Relaxed surfaces of Ba4As3 (I-43d)

Miller indices refer to the conventional cell with roughly a = 9.9 Å. A slab's termination, or an adsorbate's site, needn't be the most stable one. Unless it was free, the lattice is the bulk crystal's, which may come from another functional.

A (100) slab (18 As and 24 Ba atoms), relaxed in PBEsol:
42
Lattice="9.8108 0 0 0 9.8108 0 0 0 30.5161" pbc="T T F"
Ba 1.455 9.552 8.017
Ba 8.484 4.253 8.642
As 0.079 7.021 9.176
As 9.054 1.215 9.496
Ba 6.876 8.135 9.683
Ba 3.162 6.662 9.886
As 5.873 4.939 10.237
As 3.727 9.78 10.174
Ba 3.009 3.075 11.093
Ba 6.366 1.764 11.197
As 9.557 2.647 11.425
Ba 0.531 9.265 11.971
Ba 9.045 5.709 12.175
As 2.363 6.051 12.821
As 7.252 8.606 12.768
Ba 5.505 5.557 13.47
Ba 4.072 9.066 13.49
As 4.736 2.425 13.989
Ba 7.898 1.754 14.646
Ba 1.651 3.134 14.665
As 1.072 0 15.258
As 8.467 4.905 15.258
Ba 1.651 6.676 15.851
Ba 7.898 8.057 15.87
As 4.736 7.386 16.528
Ba 4.072 0.745 17.026
Ba 5.505 4.254 17.046
As 7.252 1.205 17.748
As 2.363 3.76 17.695
Ba 9.045 4.101 18.342
Ba 0.531 0.545 18.545
As 9.557 7.164 19.091
Ba 6.366 8.047 19.319
Ba 3.009 6.735 19.423
As 3.727 0.031 20.343
As 5.873 4.871 20.279
Ba 3.162 3.149 20.63
Ba 6.876 1.676 20.833
As 9.054 8.596 21.02
As 0.079 2.789 21.34
Ba 8.484 5.557 21.874
Ba 1.455 0.259 22.499

A (100) slab (18 As and 24 Ba atoms), relaxed in PBEsol with the first 17 atoms held:
42
Lattice="9.8108 0 0 0 9.8108 0 0 0 29.9883" pbc="T T F"
Ba 0.699 0.699 12.278
Ba 9.112 4.207 12.278
As 0 7.358 12.805
Ba 3.151 6.66 13.333
Ba 6.66 8.057 13.333
As 3.679 0 14.032
As 6.132 4.905 14.032
Ba 6.66 1.754 14.73
Ba 3.151 3.151 14.73
As 0 2.453 15.258
Ba 9.112 5.604 15.786
Ba 0.699 9.112 15.786
As 2.453 6.132 16.484
As 7.358 8.584 16.484
Ba 5.604 5.604 17.183
Ba 4.207 9.112 17.183
As 4.905 2.453 17.711
As 4.905 2.453 8.257
Ba 7.95 1.968 8.424
Ba 1.861 2.938 8.424
As 0.699 0.066 9.14
As 9.111 4.839 9.14
Ba 1.816 6.839 9.814
Ba 7.995 7.877 9.814
As 4.905 7.358 10.628
Ba 4.198 0.632 10.802
Ba 5.612 4.274 10.802
As 7.362 1.178 11.492
As 2.449 3.727 11.492
Ba 8.053 1.893 18.227
Ba 1.758 3.012 18.227
As 8.608 5.059 19.046
As 1.203 9.657 19.046
Ba 1.879 6.553 19.565
Ba 7.932 8.163 19.565
As 4.905 7.358 19.956
Ba 4.429 0.676 20.669
Ba 5.382 4.23 20.669
As 7.5 1.623 21.392
As 2.311 3.283 21.392
Ba 0.614 0.69 21.946
Ba 9.197 4.216 21.946

A (310) slab (48 As and 64 Ba atoms), relaxed in PBEsol with the first 32 atoms held:
112
Lattice="16.2693 0 0 5.9161 18.7084 0 0 0 28.2637" pbc="T T F"
Ba 17.435 6.616 12.608
Ba 20.393 15.97 12.608
As 11.462 2.806 12.941
As 14.421 12.16 12.941
Ba 5.808 0.003 13.275
Ba 8.766 9.357 13.275
As 7.025 2.923 14.105
As 4.067 6.431 14.105
As 9.983 12.277 14.105
As 7.025 15.785 14.105
Ba 13.737 5.213 14.159
Ba 16.695 14.567 14.159
Ba 1.268 0.332 14.385
Ba 9.403 0.332 14.385
Ba 4.226 9.686 14.385
Ba 12.361 9.686 14.385
As 16.639 3.742 14.493
As 19.597 13.096 14.493
Ba 13.943 1.468 14.601
Ba 7.287 6.145 14.601
Ba 16.901 10.822 14.601
Ba 10.246 15.5 14.601
Ba 3.59 3.277 14.826
Ba 6.548 12.631 14.826
As 10.723 6.899 14.88
As 15.16 8.068 14.88
As 13.681 16.253 14.88
As 18.118 17.422 14.88
Ba 10.04 3.81 15.71
Ba 12.998 13.164 15.71
As 4.067 0 16.044
As 7.025 9.354 16.044
Ba 9.669 1.788 7.935
Ba 3.703 3.45 7.851
Ba 7.855 5.637 8.248
As 19.06 12.096 8.223
Ba 9.175 15.252 8.184
Ba 19.143 15.233 8.319
As 18.127 18.475 8.336
Ba 16.141 5.981 8.355
As 15.337 8.961 8.462
Ba 5.949 12.251 8.488
As 6.639 2.894 8.618
Ba 12.561 7.412 8.737
Ba 18.418 9.049 8.651
As 10.71 4.614 8.768
As 9.09 12.287 8.764
Ba 15.469 16.589 8.816
Ba 21.383 18.401 8.781
As 12.192 15.34 9.192
As 2.383 0.965 9.259
As 5.885 15.295 9.52
Ba 11.565 18.645 9.475
As 2.726 5.802 9.674
Ba 8.64 9.364 9.681
Ba 16.239 12 10.002
Ba 13.024 2.875 10.178
As 14.486 5.621 10.926
As 17.298 15.016 10.935
Ba 11.627 12.373 11.031
As 14.442 18.583 11.003
As 10.669 15.784 11.106
As 11.403 9.14 11.157
Ba 16.918 3.077 11.327
As 7.651 6.538 11.264
Ba 4.752 7.946 11.254
Ba 7.681 17.305 11.306
Ba 8.669 3.058 11.367
Ba 19.73 12.381 11.404
As 3.427 1.387 11.515
Ba 5.161 4.248 11.476
Ba 14.71 8.92 11.608
As 6.284 10.796 11.597
Ba 8.021 13.496 11.603
Ba 17.677 18.306 11.573
As 15.156 0.397 11.794
Ba 10.869 6.016 11.79
As 18.073 9.709 11.783
Ba 13.952 15.411 11.891
Ba 20.519 15.824 16.235
Ba 17.695 6.462 16.329
Ba 7.998 16.137 17.242
Ba 6.401 2.595 17.257
As 12.785 3.51 17.349
Ba 9.372 11.793 17.332
As 19.06 9.444 17.353
As 12.262 10.194 17.427
As 15.652 12.671 17.391
Ba 12.509 17.594 17.427
Ba 4.915 6.667 17.516
Ba 12.847 6.852 17.528
Ba 9.362 7.949 17.555
As 9.218 0.855 17.715
Ba 15.982 3.302 17.745
Ba 18.829 12.749 17.742
As 22.051 18.496 17.75
Ba 12.496 0.152 17.868
As 3.187 3.952 17.857
As 7.934 5.224 17.915
Ba 15.796 9.44 17.94
Ba 15.683 15.952 17.856
As 6.181 13.56 18.032
As 11.049 14.515 18.007
Ba 5.543 10.504 18.523
Ba 2.715 1.043 18.653
As 15.61 6.313 18.711
As 18.611 15.79 18.91
Ba 10.091 3.376 19.317
As 11.357 9.657 19.535
Ba 13.164 12.375 19.625
As 12.55 15.404 19.601
Ba 5.107 15.993 19.937
